Relaxed structures: I4/mcm Fe2B(001) on I41/a CaMoO4(001)

1 cell of Fe2B(001) on 1 of CaMoO4(001), with [100] along [100]; the film is strained by +2.5% and +2.5% in the plane and −2.8% along its normal. The learned potential PET-MAD placed the film on the substrate, for up to three pairs of terminations. DFT then relaxed up to 6 Å on each side of the interface, with the rest of the substrate held and the rest of the film rigid, and the same atoms of each slab alone.

The interface (12 B, 7 Ca, 24 Fe, 7 Mo and 28 O atoms), relaxed in r2SCAN+rVV10:
78
Lattice="5.2092 0 0 0 5.2092 0 0 0 44.8" pbc="T T F"
O 4.327 1.164 6.53
O 0.876 4.057 6.528
Mo 5.205 0.004 7.503
Ca 2.602 2.605 7.556
O 1.283 0.893 8.407
O 3.923 4.317 8.406
O 3.955 1.758 9.342
O 1.255 3.451 9.345
Ca 2.603 0 10.28
Mo 0 2.604 10.285
O 0.802 1.357 11.256
O 4.406 3.852 11.256
O 3.404 1.343 12.166
O 1.805 3.866 12.166
Ca 0 0 13.133
Mo 2.605 2.605 13.133
O 1.343 1.805 14.101
O 3.866 3.404 14.101
O 3.866 0.799 14.992
O 1.343 4.41 14.992
Mo 2.605 0 15.96
Ca 0 2.605 15.96
O 1.805 1.262 16.928
O 3.404 3.947 16.928
O 4.41 1.262 17.818
O 0.799 3.947 17.818
Mo 0 0 18.786
Ca 2.605 2.605 18.786
O 1.262 0.799 19.754
O 3.947 4.41 19.754
O 3.923 1.76 20.577
O 1.346 3.395 20.773
Ca 2.665 0.049 21.6
Mo 0.001 2.513 21.557
O 0.739 1.211 22.501
O 4.385 3.732 22.553
O 3.316 1.174 23.686
Ca 5.14 5.007 24.307
Mo 2.717 2.158 25.073
O 1.876 3.859 25.099
O 1.002 1.402 25.39
O 4.356 3.299 25.675
Fe 0.827 3.64 26.925
Fe 4.281 1.759 27.015
Fe 3.423 4.445 26.99
Fe 1.703 0.905 27.065
B 5.146 0.069 28.121
B 2.506 2.666 28.104
Fe 3.389 0.926 29.058
Fe 0.783 1.814 29.07
Fe 4.241 3.528 29.064
Fe 1.65 4.383 29.064
B 5.131 0.063 30.088
B 2.521 2.662 30.106
Fe 1.654 0.93 31.129
Fe 4.258 1.795 31.133
Fe 0.788 3.537 31.135
Fe 3.397 4.402 31.132
B 5.131 0.062 32.167
B 2.527 2.666 32.167
Fe 3.397 0.932 33.194
Fe 0.792 1.796 33.194
Fe 4.261 3.536 33.194
Fe 1.657 4.401 33.194
B 5.131 0.062 34.221
B 2.527 2.666 34.221
Fe 1.657 0.932 35.248
Fe 4.261 1.796 35.248
Fe 0.792 3.536 35.248
Fe 3.397 4.401 35.248
B 5.131 0.062 36.276
B 2.527 2.666 36.276
Fe 3.397 0.932 37.303
Fe 0.792 1.796 37.303
Fe 4.261 3.536 37.303
Fe 1.657 4.401 37.303
B 5.131 0.062 38.33
B 2.527 2.666 38.33

The strained slab of I4/mcm Fe2B(001) alone (12 B and 24 Fe atoms), relaxed in r2SCAN+rVV10:
36
Lattice="5.2092 0 0 0 5.2092 0 0 0 25.6" pbc="T T F"
Fe 1.688 0.437 7.125
Fe 4.293 1.26 7.125
Fe 0.865 3.042 7.125
Fe 3.47 3.865 7.125
B 2.579 2.151 8.162
B 5.184 4.756 8.163
Fe 3.452 0.419 9.182
Fe 0.847 1.278 9.182
Fe 4.311 3.024 9.182
Fe 1.706 3.883 9.182
B 2.579 2.151 10.201
B 5.184 4.756 10.201
Fe 1.707 0.419 11.251
Fe 4.311 1.279 11.251
Fe 0.847 3.023 11.251
Fe 3.451 3.884 11.251
B 2.579 2.151 12.286
B 5.184 4.756 12.286
Fe 3.449 0.417 13.314
Fe 0.844 1.281 13.314
Fe 4.314 3.021 13.314
Fe 1.709 3.886 13.314
B 2.579 2.151 14.341
B 5.184 4.756 14.341
Fe 1.709 0.417 15.368
Fe 4.314 1.281 15.368
Fe 0.844 3.021 15.368
Fe 3.449 3.886 15.368
B 2.579 2.151 16.395
B 5.184 4.756 16.395
Fe 3.449 0.417 17.422
Fe 0.844 1.281 17.422
Fe 4.314 3.021 17.422
Fe 1.709 3.886 17.422
B 2.579 2.151 18.449
B 5.184 4.756 18.449

The interface (12 B, 7 Ca, 24 Fe, 7 Mo and 28 O atoms), relaxed in r2SCAN+rVV10:
78
Lattice="5.2092 0 0 0 5.2092 0 0 0 46.08" pbc="T T F"
O 4.327 1.164 7.102
O 0.876 4.057 7.101
Mo 5.205 0.004 8.076
Ca 2.602 2.605 8.129
O 1.283 0.893 8.979
O 3.923 4.317 8.978
O 3.955 1.758 9.915
O 1.255 3.451 9.917
Ca 2.603 0 10.852
Mo 0 2.604 10.857
O 0.802 1.357 11.829
O 4.406 3.852 11.828
O 3.404 1.343 12.738
O 1.805 3.866 12.738
Ca 0 0 13.706
Mo 2.605 2.605 13.706
O 1.343 1.805 14.674
O 3.866 3.404 14.674
O 3.866 0.799 15.564
O 1.343 4.41 15.564
Mo 2.605 0 16.532
Ca 0 2.605 16.532
O 1.805 1.262 17.5
O 3.404 3.947 17.5
O 4.41 1.262 18.39
O 0.799 3.947 18.39
Mo 0 0 19.358
Ca 2.605 2.605 19.358
O 1.262 0.799 20.326
O 3.947 4.41 20.326
O 3.904 1.751 21.144
O 1.334 3.415 21.326
Mo 5.192 2.533 22.101
Ca 2.635 0.058 22.188
O 0.718 1.235 23.053
O 4.355 3.748 23.099
O 3.3 1.216 24.333
Ca 5.016 5.027 24.847
O 1.97 4.095 25.32
Mo 2.418 2.186 25.575
O 0.746 1.561 25.848
O 4.287 3.687 26.489
B 2.025 4.385 26.717
Fe 3.86 0.104 27.72
Fe 1.354 0.889 27.655
Fe 3.164 2.685 27.749
Fe 0.472 3.543 27.803
B 2.212 4.359 28.828
B 4.827 1.753 28.851
Fe 0.502 0.046 29.795
Fe 3.083 0.893 29.804
Fe 1.374 2.627 29.803
Fe 3.97 3.523 29.846
B 4.827 1.776 30.825
B 2.219 4.376 30.848
Fe 3.956 0.042 31.88
Fe 1.347 0.903 31.874
Fe 3.09 2.641 31.883
Fe 0.49 3.507 31.875
B 4.827 1.776 32.915
B 2.222 4.381 32.915
Fe 0.487 0.042 33.942
Fe 3.092 0.906 33.942
Fe 1.352 2.646 33.942
Fe 3.957 3.511 33.942
B 4.827 1.776 34.969
B 2.222 4.381 34.969
Fe 3.957 0.042 35.996
Fe 1.352 0.906 35.996
Fe 3.092 2.646 35.996
Fe 0.487 3.511 35.996
B 4.827 1.776 37.024
B 2.222 4.381 37.024
Fe 0.487 0.042 38.051
Fe 3.092 0.906 38.051
Fe 1.352 2.646 38.051
Fe 3.957 3.511 38.051
B 4.827 1.776 39.078

The strained slab of I4/mcm Fe2B(001) alone (12 B and 24 Fe atoms), relaxed in r2SCAN+rVV10:
36
Lattice="5.2092 0 0 0 5.2092 0 0 0 25.6" pbc="T T F"
B 2.13 4.366 6.934
Fe 3.84 0.032 7.622
Fe 1.253 0.866 7.622
Fe 3.006 2.656 7.622
Fe 0.421 3.489 7.622
B 4.734 1.761 8.657
B 2.13 4.366 8.751
Fe 0.39 0.035 9.694
Fe 3.008 0.896 9.694
Fe 1.252 2.626 9.694
Fe 3.869 3.487 9.693
B 4.734 1.761 10.711
B 2.13 4.366 10.722
Fe 3.861 0.026 11.762
Fe 1.26 0.888 11.762
Fe 2.999 2.634 11.762
Fe 0.398 3.496 11.762
B 4.734 1.761 12.8
B 2.13 4.365 12.8
Fe 0.395 0.026 13.827
Fe 3 0.891 13.827
Fe 1.26 2.631 13.827
Fe 3.864 3.495 13.827
B 4.734 1.761 14.854
B 2.13 4.365 14.854
Fe 3.864 0.026 15.881
Fe 1.26 0.891 15.881
Fe 3 2.631 15.881
Fe 0.395 3.495 15.881
B 4.734 1.761 16.909
B 2.13 4.365 16.909
Fe 0.395 0.026 17.936
Fe 3 0.891 17.936
Fe 1.26 2.631 17.936
Fe 3.864 3.495 17.936
B 4.734 1.761 18.963
